Relaxed structures from a DFT study of gaseous GeHF2; name: difluorogermyl radical

They can include metastable forms and fragments. An ion may have rearranged or come apart. Learned potentials proposed many of the starting structures.

The neutral form of GeHF2 (2 F, 1 Ge and 1 H atoms, doublet), relaxed in ωB97X-D3(BJ):
4
pbc="F F F"
Ge -0.379 -0.072 -0.303
H 0.82 -0.858 -0.913
F 0.142 1.573 -0.107
F -0.583 -0.642 1.324

The cation of GeHF2 (2 F, 1 Ge and 1 H atoms, charge +1, singlet), relaxed in ωB97X-D3(BJ):
4
pbc="F F F"
Ge 0.028 -0.049 -0.061
H 0.548 -0.945 -1.162
F 0.072 1.61 -0.122
F -0.648 -0.616 1.346

The anion of GeHF2 (2 F, 1 Ge and 1 H atoms, charge -1, singlet), relaxed in ωB97X-D3(BJ):
4
pbc="F F F"
Ge -0.577 -0.073 -0.393
H 0.806 -0.815 -0.848
F 0.236 1.549 -0.102
F -0.465 -0.662 1.343
